Relaxed structures: Zn3Sn on amorphous HfSiO4

The learned potential PET-MAD made the oxide and the electrode by melting and quenching. DFT then relaxed the atoms toward forces of 0.1 eV/Å.

A periodic stack of oxide and electrode (Hf19O76Si19Sn17Zn50), relaxed in r2SCAN:
181
Lattice="10.5 0 0 0 10.5 0 0 0 26.7499" pbc="T T T"
O 5.164 3.401 0.063
Si 6.306 6.364 0.135
O 3.132 7.975 0.149
Si 3.576 3.739 0.154
O 7.168 4.97 0.162
Si 2.744 9.552 0.246
Si 6.774 3.396 0.274
O 3.093 5.295 0.342
O 7.25 7.58 0.584
O 10.439 5.585 0.82
Si 10.226 9.861 0.925
O 6.594 10.384 0.898
O 3.866 10.389 1.038
Si 3.534 6.684 1.097
O 1.383 9.862 1.194
O 5.129 6.42 1.27
O 3.137 2.981 1.527
O 7.4 2.831 1.652
O 9.513 8.643 1.671
O 9.887 0.672 1.826
Si 5.24 10.487 1.872
Hf 7.588 8.737 2.115
O 0.244 2.834 2.341
O 2.819 6.996 2.489
Hf 0.216 4.801 2.591
O 5.483 9.069 2.685
Hf 8.768 2.139 2.848
O 5.11 1.158 2.929
Hf 1.092 0.872 3.081
Si 3.134 3.368 3.084
O 7.884 0.076 3.33
O 2.139 4.614 3.311
O 9.101 4.095 3.726
O 2.615 1.989 3.819
O 7.354 7.583 3.765
O 4.514 3.609 3.895
O 0.411 6.31 4.006
O 1.394 9.854 4.191
O 4.811 6.416 4.329
O 10.196 1.392 4.485
Hf 2.639 6.549 4.452
Hf 5.297 8.363 4.598
O 7.574 2.172 4.662
Si 7.413 0.516 4.822
Hf 4.522 1.544 4.884
O 3.424 8.372 5.094
O 5.923 10.481 5.162
Si 7.599 7.042 5.305
O 7.239 5.429 5.454
Hf 4.991 4.784 5.596
Si 10.465 6.589 5.556
Hf 8.637 3.867 5.674
O 9.101 7.433 5.706
O 3.134 5.184 5.829
O 8.451 0.055 5.962
O 3.334 0.472 5.985
O 1.259 7.437 6.017
Si 9.823 0.941 6.057
O 6.491 7.869 6.117
Hf 2.002 9.552 6.059
O 5.277 2.829 6.196
O 10.131 5.124 6.198
O 9.446 2.37 6.744
O 0.449 0.085 6.766
Zn 7.09 5.154 8.147
Zn 5.546 3.025 8.291
Zn 10.016 5.162 8.507
Zn 4.612 5.463 8.54
Sn 2.53 2.651 8.714
Zn 8.49 3.112 8.654
Sn 3.369 7.889 8.816
Zn 6.153 7.597 9.041
Zn 2.048 5.355 9.204
Zn 2.853 10.463 9.376
Zn 8.479 6.813 9.509
Zn 6.946 1.395 9.671
Zn 0.394 7.154 9.731
Zn 0.432 9.624 9.913
Zn 5.335 9.891 9.98
Zn 0.196 3.411 10.124
Sn 8.097 9.378 10.127
Zn 9.459 1.203 10.163
Zn 4.549 1.752 10.318
Zn 3.912 4.249 10.662
Zn 1.334 1.271 10.893
Sn 6.448 5.381 10.925
Zn 8.204 3.279 11.227
Zn 2.179 8.12 11.215
Zn 4.758 7.634 11.325
Zn 1.573 4.872 11.723
Zn 9.425 5.843 11.68
Zn 3.426 10.468 12.048
Zn 7.324 0.989 12.235
Zn 5.808 9.495 12.846
Zn 3.651 5.675 12.897
Sn 4.35 2.571 13.05
Zn 0.954 6.896 13.116
Sn 8.711 8.475 13.086
Zn 1.038 9.493 13.138
Zn 1.772 1.51 13.54
Sn 10.199 3.627 13.457
Zn 3.459 8.242 13.546
Sn 6.211 6.481 13.771
Sn 7.048 3.538 13.859
Sn 9.521 0.772 14
Zn 2.314 3.99 14.261
Zn 9.216 6.069 14.318
Zn 6.347 0.889 14.516
Zn 3.832 0.169 14.707
Zn 2.764 6.343 15.223
Zn 6.661 8.821 15.177
Zn 0.497 7.772 15.38
Zn 1.439 10.153 15.637
Zn 3.96 8.464 16.119
Zn 1.802 2.092 16.415
Zn 7.73 4.898 16.519
Zn 5.234 4.604 16.71
Zn 4.281 2.302 16.802
Sn 10.376 4.129 16.795
Zn 6.301 6.87 16.844
Zn 5.668 0.09 16.902
Sn 7.053 2.368 16.917
Zn 2.752 4.314 16.912
Zn 9.16 6.809 16.911
Sn 9.767 1.091 16.956
Zn 1.301 6.325 17.501
Zn 3.793 6.46 17.643
Sn 7.802 9.102 17.666
Sn 3.137 0.001 17.869
Sn 0.422 8.844 17.925
Sn 5.109 8.467 18.911
O 9.441 3.871 19.694
O 9.21 6.55 20.24
O 1.993 2.128 20.375
O 10.077 0.851 20.465
Si 8.629 5.013 20.507
O 7.04 4.871 20.608
Hf 0.133 2.708 20.805
O 7.684 0.131 21.388
O 3.903 3.634 21.388
O 6.096 2.226 21.709
Si 2.794 2.558 21.722
Si 9.182 0.576 21.775
Si 9.838 6.63 21.772
Hf 5.733 4.171 21.966
O 9.404 5.016 22.033
O 0.911 6.86 21.977
Si 6.481 0.789 22.267
O 9.235 2.193 22.334
O 1.431 3.34 22.42
O 5.288 10.236 22.433
O 9.003 7.656 22.682
O 3.14 1.456 22.879
O 9.814 10.174 22.917
O 4.611 5.493 23.133
O 6.529 7.26 23.211
O 1.941 9.313 23.193
O 6.999 4.104 23.541
Hf 1.949 7.285 23.603
O 7.242 1.132 23.74
Hf 3.758 10.182 23.684
O 3.959 7.9 23.848
Si 5.164 6.766 23.919
Si 7.936 7.666 23.909
Hf 8.359 2.953 24.083
Hf 1.258 3.346 24.432
O 1.441 5.497 24.547
Hf 0.476 10.091 24.482
O 0.407 1.589 24.6
O 7.676 9.065 24.677
O 9.872 4.064 24.958
O 8.507 6.594 24.982
O 0.573 7.865 24.951
O 5.086 10.483 25.178
Hf 6.921 0.149 25.528
O 5.524 6.524 25.485
O 2.405 10.144 25.542
Hf 10.261 6.024 25.646
O 2.786 3.138 25.655
O 7.444 2.375 25.905
O 9.784 10.077 26.168

A periodic stack of oxide and electrode (Hf19O76Si19Sn17Zn50), relaxed in r2SCAN:
181
Lattice="10.5 0 0 0 10.5 0 0 0 26.7393" pbc="T T T"
O 6.356 0.926 0.025
Si 9.558 6.572 0.058
Hf 5.853 2.989 0.226
Si 2 7.148 0.182
O 4.155 10.214 0.34
O 5.923 6.387 0.358
O 9.172 8.148 0.389
O 6.447 8.938 0.65
O 9.433 0.596 0.666
O 1.941 8.542 1.025
Si 5.629 10.297 0.995
O 4.312 4.38 1.08
Hf 2.49 0.151 1.421
O 9.284 5.901 1.533
Si 5.985 7.572 1.475
O 2.245 6.121 1.567
O 3.065 1.975 1.798
O 0.528 3.666 1.769
O 6.685 3.586 1.995
Hf 2.439 3.883 2.007
O 4.519 7.809 2.067
Si 9.643 0.682 2.288
O 5.657 0.166 2.539
O 7.144 7.337 2.538
O 0.764 0.46 2.692
Hf 9.351 4.059 2.719
Hf 8.99 7.898 2.724
O 8.893 9.842 2.8
O 9.116 2.076 2.884
Hf 2.656 7.582 2.927
O 3.001 9.668 3.252
Si 6.215 4.046 3.499
O 5.351 5.438 3.49
O 0.648 7.838 3.463
O 2.59 3.956 3.931
O 10.281 4.935 4.177
O 5.476 2.847 4.281
O 7.62 4.403 4.293
Hf 5.101 9.894 4.292
O 3.349 6.708 4.534
Hf 1.767 0.261 4.624
Si 4.962 6.495 4.71
O 8.992 7.849 4.713
O 5.495 8.038 4.675
Si 0.068 8.026 5.029
O 1.325 2.039 5.168
O 3.685 0.468 5.306
Si 2.222 3.382 5.416
O 6.286 0.317 5.548
O 0.656 9.44 5.547
Si 0.059 5.255 5.753
O 0.55 6.803 5.944
O 5.621 5.817 6.014
Hf 5.152 2.022 6.051
O 3.513 3.072 6.315
O 1.307 4.393 6.277
Hf 7.284 4.797 6.382
O 9.235 4.96 6.597
O 6.539 3.131 6.955
Zn 6.928 10.268 7.347
Sn 3.214 8.353 8.315
Zn 8.419 8.78 8.567
Zn 4.798 6.087 8.829
Sn 0.385 7.433 8.94
Zn 5.888 8.496 8.941
Zn 5.605 0.768 9.176
Zn 8.264 1.1 9.168
Sn 7.506 6.174 9.232
Sn 2.409 0.864 9.28
Zn 10.327 10.235 9.304
Zn 5.919 3.702 9.381
Sn 2.949 4.246 9.652
Zn 0.26 4.677 9.699
Zn 8.473 3.677 9.851
Zn 10.445 2.205 10.229
Zn 4.377 2.188 10.846
Zn 4.152 9.804 10.768
Zn 6.907 9.844 11.018
Zn 6.963 2.057 11.112
Sn 3.124 7.171 11.088
Zn 9.069 8.356 11.101
Zn 1.222 9.392 11.182
Zn 9.269 0.374 11.754
Zn 1.978 2.041 11.859
Sn 0.085 6.265 11.894
Sn 6.46 6.67 12.002
Sn 8.195 4.235 12.803
Sn 3.82 4.519 12.837
Zn 10.18 2.33 13.081
Zn 5.296 9.214 13.13
Zn 2.805 9.258 13.153
Zn 5.847 2.842 13.322
Zn 7.836 8.771 13.32
Zn 6.888 0.648 13.421
Zn 4.014 0.988 13.432
Zn 0.158 8.874 13.441
Zn 1.461 0.629 14.045
Zn 1.756 3.37 14.046
Sn 3.753 7.085 14.443
Zn 9.353 0.334 14.477
Sn 0.795 6.384 14.74
Zn 6.51 7.138 14.939
Zn 10.015 3.916 15.054
Zn 7.971 2.323 15.223
Zn 4.128 2.914 15.294
Zn 6.529 4.465 15.301
Zn 9.069 8.423 15.479
Zn 8.652 5.944 15.957
Zn 7.256 10.465 16.073
Zn 0.567 9.967 16.274
Zn 4.957 9.737 16.55
Sn 2.833 0.942 16.648
Zn 2.05 3.634 16.699
Zn 4.394 4.705 17
Sn 6 2.18 17.235
Zn 2.36 6.151 17.174
Zn 4.635 7.26 17.152
Zn 6.98 8.217 17.222
Zn 2.644 8.713 17.159
Sn 10.18 2.115 17.286
Zn 0.325 7.597 17.347
Zn 8.196 3.853 17.566
Zn 0.136 4.951 17.609
Zn 6.547 5.759 17.561
Sn 9.098 9.637 18.178
Sn 8.812 6.482 18.954
O 2.269 2.176 20.312
O 4.889 3.152 20.343
O 4.356 0.505 20.473
O 3.312 8.487 20.572
Si 3.824 2.006 20.66
O 7.583 2.622 21.266
O 2.089 6.047 21.391
Si 3.255 7.165 21.438
O 4.75 6.512 21.535
O 10.125 1.704 21.779
Hf 5.935 3.18 22.023
Hf 3.853 9.843 21.991
Hf 1.453 1.89 22.092
O 3.793 2.037 22.423
O 8.207 10.014 22.359
O 1.869 10.408 22.534
Hf 8.409 1.456 22.606
O 6.734 5.123 22.706
Si 1.429 5.382 22.732
O 5.705 9.367 22.702
O 1.682 3.795 22.819
O 10.405 5.826 22.9
Si 5.287 5.858 22.913
O 3.039 7.914 22.935
O 4.462 4.447 23.005
Si 7.235 9.01 23.148
O 7.724 7.485 23.169
O 6.32 1.672 23.363
Hf 8.581 5.71 23.598
O 8.684 3.584 23.804
O 2.382 5.751 24.043
O 4.875 6.802 24.177
O 3.804 10.2 24.183
O 1.687 1.797 24.294
Hf 3.41 3.384 24.353
Si 3.244 7.117 24.425
Hf 1.754 10.088 24.554
Hf 5.52 0.438 24.719
O 8.65 1.235 24.759
O 7.155 9.54 24.756
O 10.369 9.579 24.857
Si 8.78 2.793 25.226
O 2.313 8.19 25.282
O 4.559 2.087 25.378
O 5.05 4.462 25.524
O 8.746 5.992 25.522
Si 1.215 2.299 25.825
O 10.25 2.931 25.886
Hf 8.848 9.886 25.99
O 2.276 3.482 26.094
O 7.604 3.289 26.194
O 3.412 6.46 26.179
O 1.508 0.788 26.433
O 0.618 6.527 26.359
Si 4.651 5.502 26.699

A periodic stack of oxide and electrode (Hf19O76Si19Sn17Zn50), relaxed in r2SCAN:
181
Lattice="10.5 0 0 0 10.5 0 0 0 27.5862" pbc="T T T"
O 9.779 8.246 0.062
Hf 1.099 8.96 0.138
O 3.193 9.542 0.125
O 8.671 3.376 0.159
Si 8.219 8.4 0.365
O 1.195 2.955 0.457
O 7.774 9.975 0.48
O 5.061 7.528 0.679
O 0.691 0.155 0.936
O 3.684 1.468 0.894
Hf 6.927 3.86 0.915
Hf 10.025 4.244 1.21
O 6.624 1.787 1.438
O 2.093 7.599 1.563
Si 7.005 0.197 1.679
O 7.902 7.698 1.777
Hf 1.595 1.603 1.87
Hf 4.059 8.6 1.941
O 5.494 10.175 2.114
O 8.185 4.825 2.155
O 10.419 6.208 2.329
O 5.388 3.862 2.494
Hf 4.802 1.895 2.601
O 10.445 2.752 2.658
Si 1.099 7.22 2.811
O 2.781 10.103 2.752
O 7.959 0.115 2.992
O 2.955 2.609 3.05
Hf 8.482 6.549 3.239
O 0.559 8.729 3.258
O 4.133 7.509 3.613
Si 1.632 9.833 3.884
O 1.194 0.921 4.012
O 6.668 6.34 4.061
Hf 4.949 5.18 4.232
O 1.727 6.554 4.151
O 8.354 8.289 4.413
Si 8.195 9.916 4.444
O 4.684 1.373 4.508
Hf 9.946 2.083 4.532
O 8.136 2.757 4.674
O 9.536 5.668 4.966
O 9.43 0.213 5.076
Hf 2.794 2.402 5.105
O 3.139 4.375 5.096
O 5.852 3.886 5.257
O 2.169 9.31 5.272
O 6.821 9.914 5.321
O 0.863 3.178 5.489
Hf 3.326 7.705 5.583
Hf 6.521 7.765 5.621
Hf 1.159 5.305 5.693
O 4.956 6.442 5.841
Si 7.145 3.174 5.894
O 4.811 8.935 6.24
Hf 5.243 0.49 6.345
Si 8.849 5.627 6.499
O 3.405 1.355 6.685
O 6.601 1.9 6.698
O 7.982 4.281 6.748
O 2.26 6.496 6.715
O 7.865 6.888 6.76
O 10.272 5.582 7.298
Zn 9.927 9.57 7.837
Sn 9.543 1.817 8.363
Zn 3.262 0.501 8.667
Sn 5.045 5.813 8.999
Sn 1.535 8.681 9.039
Zn 7.898 10.053 9.005
Zn 5.566 10.432 9.24
Zn 0.002 6.088 9.323
Zn 4.089 8.358 9.498
Sn 1.582 2.267 9.798
Zn 7.565 6.04 9.964
Zn 2.515 6.326 10.004
Zn 6.411 8.242 10.2
Zn 6.148 3.762 10.286
Sn 8.995 3.912 10.279
Zn 7.274 1.54 10.44
Zn 4.634 1.831 10.473
Sn 9.175 8.157 10.528
Zn 3.59 4.088 10.63
Zn 9.713 0.475 10.754
Zn 1.043 4.626 11.044
Zn 2.002 10.391 11.032
Zn 4.589 9.865 11.622
Zn 2.572 8.193 12.002
Sn 5.649 5.789 12.345
Zn 0.864 1.397 12.684
Zn 0.136 9.389 12.701
Zn 7.108 3.205 12.755
Zn 9.817 3.442 12.848
Zn 2.912 5.915 12.99
Sn 6.743 8.705 13.037
Zn 2.223 3.494 13.052
Zn 5.834 1.043 13.224
Zn 3.35 1.215 13.174
Sn 8.582 0.895 13.44
Zn 9.386 7.355 13.399
Zn 4.698 3.377 13.691
Zn 0.554 5.364 13.968
Zn 1.355 7.735 14.23
Sn 8.186 5.109 14.315
Sn 3.922 9.108 14.334
Zn 1.512 10.483 14.711
Zn 0.604 2.551 14.934
Zn 9.508 9.346 15.12
Zn 2.709 4.465 15.337
Sn 4.982 6.282 15.268
Zn 6.735 2.195 15.392
Zn 7.463 7.695 15.397
Zn 1.107 6.394 16.422
Zn 7.258 10.414 16.6
Zn 8.986 1.749 16.699
Zn 1.053 8.943 16.686
Zn 4.988 1.161 16.793
Zn 4.965 3.696 16.76
Zn 9.098 6.217 16.923
Zn 0.788 1.063 17.182
Zn 2.859 2.483 17.191
Sn 7.704 4.019 17.171
Sn 5.099 8.932 17.253
Zn 2.903 10.409 17.32
Sn 0.455 3.892 17.42
Zn 9.452 9.967 17.643
Zn 3.008 5.069 17.814
Zn 2.798 7.581 17.893
Zn 7.751 8.1 17.879
Sn 5.47 6.137 18.259
Sn 10.454 7.645 18.792
O 10.252 4.506 20.561
O 7.798 3.702 20.89
O 7.957 6.341 20.929
O 6.662 9.173 20.875
O 2.239 3.137 21.019
Si 8.784 4.953 21.183
O 4.584 0.444 21.463
O 5.285 3.278 21.547
Si 0.997 4.056 21.548
O 7.065 1.286 21.597
Si 6.132 10.454 21.706
Si 6.834 2.868 21.868
Hf 3.766 2.211 21.999
Hf 7.056 7.657 22.14
O 1.561 5.45 22.176
O 0.355 3.167 22.771
O 9.087 5.017 22.757
O 5.408 6.948 22.971
O 1.337 7.99 22.993
O 6.397 9.793 23.236
O 7.155 3.231 23.428
Si 1.503 6.446 23.438
O 1.414 0.954 23.597
O 8.39 7.396 23.598
O 2.808 3.124 23.727
O 4.841 1.696 23.809
Si 1.262 2.532 23.927
Si 9.076 5.984 24.027
Hf 1.796 9.561 24.068
O 2.994 6.293 24.164
Si 4.62 6.348 24.248
O 3.702 9.361 24.249
O 5.239 4.781 24.381
O 0.184 6.11 24.404
Si 6.794 4.104 24.736
Hf 5.187 10.464 24.683
O 7.985 5.18 25.027
Hf 4.166 3.04 25.318
O 0.783 2.984 25.404
O 5.071 7.031 25.645
O 1.159 9.2 25.8
O 3.407 1.233 25.941
O 6.184 3.144 25.921
O 2.935 4.118 26.407
O 5.414 0.006 26.687
Si 1.362 3.857 26.671
O 7.285 7.72 26.809
Si 5.902 6.892 27.049
O 0.443 5.077 27.186
Si 3.938 0.404 27.251
O 6.212 5.361 27.454
